Relaxed structures from a DFT study of the reaction Hf* + 2 BF3(g) → [2 B in Hf's place, with 2 F adsorbed]* + HfF4(g) at a top Hf atom (originally bonded to 5 O) on bare amorphous HfO2

They can include metastable forms and reference structures, such as a clean host or a free molecule. Learned potentials proposed many of the starting structures, and made any amorphous part.

A slab (B2F2H6Hf27O59), relaxed in r2SCAN+rVV10 with the first 49 atoms held:
96
Lattice="11.0452 0 0 -0.3012 10.8186 0 0 0 30" pbc="T T F"
H 3.936 6.808 6
O 4.147 7.473 6.655
H 0.503 1.544 7.021
H 2.618 3.776 7.005
O 1.034 0.885 7.479
O 1.971 3.436 7.627
H 6.892 8.544 7.691
O 1.544 9.102 7.87
O 9.528 8.735 8.066
Hf 3.057 7.979 8.209
H 4.377 10.627 8.22
O 2.018 6.307 8.3
O 4.565 9.685 8.312
O 6.901 8.257 8.61
Hf -0.088 9.996 8.559
O 10.165 4.413 8.75
Hf 2.333 1.742 8.914
O 4.261 1.958 8.916
Hf 1.026 4.792 8.981
H 6.879 6.044 8.958
O 9.872 0.572 9.287
O 6.962 5.309 9.578
O 7.571 2.533 9.751
Hf 8.725 8.243 9.782
O 1.72 0.124 9.932
Hf 5.617 9.168 10.042
O 1.548 3.061 10.13
Hf 8.717 4.309 10.109
O 3.958 7.954 10.117
Hf 5.618 2.347 10.356
O 9.403 6.454 10.389
O 10.53 9.066 10.431
O 5.564 0.263 10.567
Hf 8.797 1.012 10.78
O 7.66 9.826 10.836
O 0.983 5.385 10.872
O 5.046 4.194 10.951
O 6.887 7.56 10.973
O 9.74 2.813 11.216
Hf 6.206 5.764 11.69
O 1.466 8.172 11.661
Hf 0.733 10.249 11.7
Hf -0.152 6.857 11.828
Hf 0.517 3.438 11.92
O 7.726 4.499 11.956
O 4.279 2.079 12.061
O 6.846 1.814 12.203
Hf 3.387 7.977 12.179
O 5.192 9.052 12.168
O 9.934 0.188 12.286
O 4.174 6.116 12.324
O 0.976 1.49 12.366
O 2.813 10.291 12.511
Hf 5.156 0.293 12.647
O 10.338 5.013 12.617
Hf 3.972 3.953 12.744
Hf 7.364 8.717 12.728
O 9.357 8.122 12.77
O 2.042 4.056 13.191
O 6.777 6.888 13.414
Hf 7.51 3.159 13.615
O 6.663 10.444 13.6
O 5.753 4.455 13.668
O 0.468 9.851 13.661
O 0.324 6.94 13.857
Hf 10.771 1.042 14.007
O 3.123 8.265 14.15
O -0.045 3.111 14.316
O 8.749 1.656 14.362
O 8.494 4.743 14.633
Hf 10.522 5.216 14.596
Hf 2.336 9.98 14.569
O 4.473 0.186 14.661
O 3.875 2.956 14.673
Hf 10.243 8.498 14.705
O 8.002 8.648 14.901
O 1.583 1.09 15.027
Hf 1.931 3.051 15.178
Hf 7.66 6.523 15.169
Hf 7.773 10.732 15.227
O 6.434 2.672 15.317
O 9.754 10.439 15.389
O 9.628 6.784 15.704
Hf 5.138 4.359 15.763
O 1.099 4.973 15.832
O 3.42 5.359 15.815
F 0.963 8.93 15.852
Hf 5.263 1.232 16.177
B 2.193 5.717 16.244
O 6.356 5.792 16.36
O 6.807 0.163 16.671
F 2.007 6.715 17.089
O 2.297 2.96 17.162
O 4.704 3.062 17.288
O 3.701 1 17.417
B 3.458 2.348 17.426

A slab (B2F2H6Hf27O59), relaxed in r2SCAN+rVV10 with the first 49 atoms held:
96
Lattice="11.0452 0 0 -0.3012 10.8186 0 0 0 30" pbc="T T F"
H 3.936 6.808 6
O 4.147 7.473 6.655
H 0.503 1.544 7.021
H 2.618 3.776 7.005
O 1.034 0.885 7.479
O 1.971 3.436 7.627
H 6.892 8.544 7.691
O 1.544 9.102 7.87
O 9.528 8.735 8.066
Hf 3.057 7.979 8.209
H 4.377 10.627 8.22
O 2.018 6.307 8.3
O 4.565 9.685 8.312
O 6.901 8.257 8.61
Hf -0.088 9.996 8.559
O 10.165 4.413 8.75
Hf 2.333 1.742 8.914
O 4.261 1.958 8.916
Hf 1.026 4.792 8.981
H 6.879 6.044 8.958
O 9.872 0.572 9.287
O 6.962 5.309 9.578
O 7.571 2.533 9.751
Hf 8.725 8.243 9.782
O 1.72 0.124 9.932
Hf 5.617 9.168 10.042
O 1.548 3.061 10.13
Hf 8.717 4.309 10.109
O 3.958 7.954 10.117
Hf 5.618 2.347 10.356
O 9.403 6.454 10.389
O 10.53 9.066 10.431
O 5.564 0.263 10.567
Hf 8.797 1.012 10.78
O 7.66 9.826 10.836
O 0.983 5.385 10.872
O 5.046 4.194 10.951
O 6.887 7.56 10.973
O 9.74 2.813 11.216
Hf 6.206 5.764 11.69
O 1.466 8.172 11.661
Hf 0.733 10.249 11.7
Hf -0.152 6.857 11.828
Hf 0.517 3.438 11.92
O 7.726 4.499 11.956
O 4.279 2.079 12.061
O 6.846 1.814 12.203
Hf 3.387 7.977 12.179
O 5.192 9.052 12.168
O 9.964 0.17 12.266
O 4.174 6.14 12.325
O 1.043 1.446 12.379
Hf 5.202 0.318 12.645
O 10.37 5.06 12.638
O 2.848 10.151 12.576
Hf 3.997 3.983 12.75
O 9.357 8.154 12.777
Hf 7.338 8.698 12.755
O 2.026 4.127 13.127
O 6.787 6.858 13.417
Hf 7.492 3.16 13.639
O 5.784 4.422 13.638
O 6.651 10.434 13.617
O 0.493 9.85 13.741
O 0.318 6.99 13.909
Hf 10.71 0.997 13.988
O 10.927 3.056 14.035
O 3.347 8.118 14.323
O 8.72 1.622 14.394
O 4.437 0.473 14.522
O 8.489 4.744 14.641
O 3.738 3.197 14.69
Hf 10.517 5.251 14.668
Hf 10.163 8.507 14.678
Hf 2.35 10.225 14.675
Hf 1.775 3.165 14.943
O 7.97 8.658 14.9
O 1.536 1.156 15.094
B 4.126 7.23 15.061
O 6.301 2.54 15.223
Hf 7.591 6.494 15.24
O 3.959 5.932 15.301
Hf 7.68 10.748 15.288
O 9.698 10.432 15.413
F 5.284 7.843 15.554
O 9.568 6.815 15.722
Hf 5.154 4.259 15.829
O 0.87 4.575 15.909
O 1.349 9.194 16.187
Hf 5.042 1.206 16.313
O 6.535 5.513 16.495
O 6.683 0.213 16.713
O 3.14 10.583 16.73
O 4.6 2.918 17.185
B 2.091 9.778 17.172
F 1.854 9.62 18.463

A slab (B2F2H6Hf27O59), relaxed in r2SCAN+rVV10 with the first 49 atoms held:
96
Lattice="11.0452 0 0 -0.3012 10.8186 0 0 0 30" pbc="T T F"
H 3.936 6.808 6
O 4.147 7.473 6.655
H 0.503 1.544 7.021
H 2.618 3.776 7.005
O 1.034 0.885 7.479
O 1.971 3.436 7.627
H 6.892 8.544 7.691
O 1.544 9.102 7.87
O 9.528 8.735 8.066
Hf 3.057 7.979 8.209
H 4.377 10.627 8.22
O 2.018 6.307 8.3
O 4.565 9.685 8.312
O 6.901 8.257 8.61
Hf -0.088 9.996 8.559
O 10.165 4.413 8.75
Hf 2.333 1.742 8.914
O 4.261 1.958 8.916
Hf 1.026 4.792 8.981
H 6.879 6.044 8.958
O 9.872 0.572 9.287
O 6.962 5.309 9.578
O 7.571 2.533 9.751
Hf 8.725 8.243 9.782
O 1.72 0.124 9.932
Hf 5.617 9.168 10.042
O 1.548 3.061 10.13
Hf 8.717 4.309 10.109
O 3.958 7.954 10.117
Hf 5.618 2.347 10.356
O 9.403 6.454 10.389
O 10.53 9.066 10.431
O 5.564 0.263 10.567
Hf 8.797 1.012 10.78
O 7.66 9.826 10.836
O 0.983 5.385 10.872
O 5.046 4.194 10.951
O 6.887 7.56 10.973
O 9.74 2.813 11.216
Hf 6.206 5.764 11.69
O 1.466 8.172 11.661
Hf 0.733 10.249 11.7
Hf -0.152 6.857 11.828
Hf 0.517 3.438 11.92
O 7.726 4.499 11.956
O 4.279 2.079 12.061
O 6.846 1.814 12.203
Hf 3.387 7.977 12.179
O 5.192 9.052 12.168
O 9.971 0.189 12.254
O 1.022 1.492 12.389
O 4.162 6.131 12.367
O 2.865 10.202 12.541
Hf 5.144 0.293 12.643
O 10.292 5.015 12.574
Hf 3.999 3.973 12.735
O 9.38 8.146 12.784
Hf 7.369 8.704 12.753
O 2.02 4.113 13.2
O 6.749 6.866 13.422
Hf 7.491 3.107 13.598
O 5.777 4.354 13.638
O 6.661 10.431 13.588
O 0.483 9.943 13.731
O 0.306 6.879 13.846
Hf 10.732 1.018 13.992
O -0.082 3.119 14.164
O 2.972 8.224 14.292
O 8.776 1.626 14.353
O 4.456 0.469 14.535
Hf 10.39 5.2 14.568
O 3.783 3.21 14.676
O 8.409 4.717 14.659
Hf 10.252 8.49 14.725
Hf 2.337 10.254 14.814
O 7.932 8.633 14.905
O 1.539 1.245 15.146
Hf 1.839 3.209 15.058
O 6.435 2.392 15.235
Hf 7.521 6.47 15.215
B 2.136 7.648 15.264
Hf 7.703 10.728 15.257
O 9.715 10.409 15.409
O 2.46 6.428 15.745
O 9.528 6.769 15.661
O 1.145 8.508 15.723
Hf 5.255 3.84 15.911
O 0.77 4.741 15.987
O 6.203 5.578 16.311
Hf 5.007 0.756 16.457
B 1.819 5.541 16.628
O 3.14 10.424 16.636
F 2.884 4.35 16.725
O 6.45 10.71 16.728
O 4.778 2.53 17.273
F 1.544 5.94 17.873

A slab (B2F2H6Hf27O59), relaxed in r2SCAN+rVV10 with the first 49 atoms held:
96
Lattice="11.0452 0 0 -0.3012 10.8186 0 0 0 30" pbc="T T F"
H 3.936 6.808 6
O 4.147 7.473 6.655
H 0.503 1.544 7.021
H 2.618 3.776 7.005
O 1.034 0.885 7.479
O 1.971 3.436 7.627
H 6.892 8.544 7.691
O 1.544 9.102 7.87
O 9.528 8.735 8.066
Hf 3.057 7.979 8.209
H 4.377 10.627 8.22
O 2.018 6.307 8.3
O 4.565 9.685 8.312
O 6.901 8.257 8.61
Hf -0.088 9.996 8.559
O 10.165 4.413 8.75
Hf 2.333 1.742 8.914
O 4.261 1.958 8.916
Hf 1.026 4.792 8.981
H 6.879 6.044 8.958
O 9.872 0.572 9.287
O 6.962 5.309 9.578
O 7.571 2.533 9.751
Hf 8.725 8.243 9.782
O 1.72 0.124 9.932
Hf 5.617 9.168 10.042
O 1.548 3.061 10.13
Hf 8.717 4.309 10.109
O 3.958 7.954 10.117
Hf 5.618 2.347 10.356
O 9.403 6.454 10.389
O 10.53 9.066 10.431
O 5.564 0.263 10.567
Hf 8.797 1.012 10.78
O 7.66 9.826 10.836
O 0.983 5.385 10.872
O 5.046 4.194 10.951
O 6.887 7.56 10.973
O 9.74 2.813 11.216
Hf 6.206 5.764 11.69
O 1.466 8.172 11.661
Hf 0.733 10.249 11.7
Hf -0.152 6.857 11.828
Hf 0.517 3.438 11.92
O 7.726 4.499 11.956
O 4.279 2.079 12.061
O 6.846 1.814 12.203
Hf 3.387 7.977 12.179
O 5.192 9.052 12.168
O 9.929 0.179 12.273
O 0.96 1.503 12.351
O 4.181 6.139 12.371
O 2.837 10.169 12.531
Hf 5.118 0.3 12.648
O 10.367 5.096 12.699
Hf 3.976 3.938 12.774
O 9.389 8.065 12.818
Hf 7.345 8.72 12.75
O 2.027 4.104 13.187
O 6.745 6.877 13.415
Hf 7.438 3.095 13.632
O 6.662 10.456 13.554
O 5.748 4.382 13.707
O 0.402 9.894 13.715
O 0.562 6.935 13.939
Hf 10.734 1.035 13.997
O 2.743 8.022 14.217
O 8.786 1.692 14.339
O -0.037 3.126 14.34
O 4.483 0.23 14.547
O 3.818 2.915 14.627
O 8.459 4.672 14.693
Hf 10.446 5.139 14.673
B 1.489 7.723 14.653
Hf 10.068 8.61 14.738
O 7.895 8.677 14.897
Hf 2.321 10.222 14.911
O 1.562 1.129 14.986
Hf 7.905 0.043 15.247
O 6.372 2.279 15.176
Hf 1.929 3.127 15.24
Hf 7.541 6.439 15.185
O 9.621 10.478 15.43
O 9.545 6.786 15.596
O 0.972 8.466 15.677
Hf 5.147 3.951 15.899
O 0.979 5.019 15.972
O 3.275 4.89 16.105
O 6.275 5.581 16.327
Hf 4.974 0.878 16.432
B 2.148 5.446 16.591
O 3.068 10.557 16.688
O 6.365 10.752 16.731
F 1.817 2.758 17.123
O 4.854 2.652 17.292
F 2.107 6.332 17.562

A slab (B2F2H6Hf27O59), relaxed in r2SCAN+rVV10 with the first 49 atoms held:
96
Lattice="11.0452 0 0 -0.3012 10.8186 0 0 0 30" pbc="T T F"
H 3.936 6.808 6
O 4.147 7.473 6.655
H 0.503 1.544 7.021
H 2.618 3.776 7.005
O 1.034 0.885 7.479
O 1.971 3.436 7.627
H 6.892 8.544 7.691
O 1.544 9.102 7.87
O 9.528 8.735 8.066
Hf 3.057 7.979 8.209
H 4.377 10.627 8.22
O 2.018 6.307 8.3
O 4.565 9.685 8.312
O 6.901 8.257 8.61
Hf -0.088 9.996 8.559
O 10.165 4.413 8.75
Hf 2.333 1.742 8.914
O 4.261 1.958 8.916
Hf 1.026 4.792 8.981
H 6.879 6.044 8.958
O 9.872 0.572 9.287
O 6.962 5.309 9.578
O 7.571 2.533 9.751
Hf 8.725 8.243 9.782
O 1.72 0.124 9.932
Hf 5.617 9.168 10.042
O 1.548 3.061 10.13
Hf 8.717 4.309 10.109
O 3.958 7.954 10.117
Hf 5.618 2.347 10.356
O 9.403 6.454 10.389
O 10.53 9.066 10.431
O 5.564 0.263 10.567
Hf 8.797 1.012 10.78
O 7.66 9.826 10.836
O 0.983 5.385 10.872
O 5.046 4.194 10.951
O 6.887 7.56 10.973
O 9.74 2.813 11.216
Hf 6.206 5.764 11.69
O 1.466 8.172 11.661
Hf 0.733 10.249 11.7
Hf -0.152 6.857 11.828
Hf 0.517 3.438 11.92
O 7.726 4.499 11.956
O 4.279 2.079 12.061
O 6.846 1.814 12.203
Hf 3.387 7.977 12.179
O 5.192 9.052 12.168
O 9.961 0.172 12.26
O 4.164 6.141 12.285
O 1.04 1.454 12.38
Hf 5.189 0.311 12.649
O 10.362 5.046 12.629
O 2.834 10.146 12.629
Hf 3.996 3.99 12.741
Hf 7.366 8.701 12.749
O 9.366 8.14 12.791
O 2.029 4.117 13.14
O 6.775 6.879 13.425
Hf 7.508 3.163 13.618
O 5.786 4.443 13.612
O 6.658 10.425 13.615
O 0.488 9.887 13.719
O 0.353 6.958 13.884
Hf 10.704 0.997 13.983
O 10.94 3.052 14.051
O 8.711 1.619 14.384
O 3.213 8.097 14.357
O 4.428 0.42 14.52
O 3.773 3.121 14.672
O 8.52 4.722 14.655
Hf 10.559 5.23 14.656
Hf 10.235 8.513 14.728
Hf 2.312 10.181 14.728
Hf 1.801 3.135 14.947
O 7.966 8.64 14.935
O 1.529 1.126 15.12
O 3.819 5.849 15.146
O 6.323 2.62 15.207
Hf 7.673 6.495 15.189
B 3.262 7.067 15.319
Hf 7.68 10.742 15.286
O 9.692 10.439 15.402
O 9.642 6.798 15.728
Hf 5.114 4.376 15.764
O 0.925 4.576 15.897
O 1.022 8.89 15.936
Hf 5.063 1.348 16.226
O 6.422 5.737 16.406
O 2.717 7.335 16.574
O 6.656 0.282 16.669
F 3.18 10.735 16.669
B 1.597 8.044 16.851
O 4.607 3.042 17.144
F 1.033 7.901 18.042
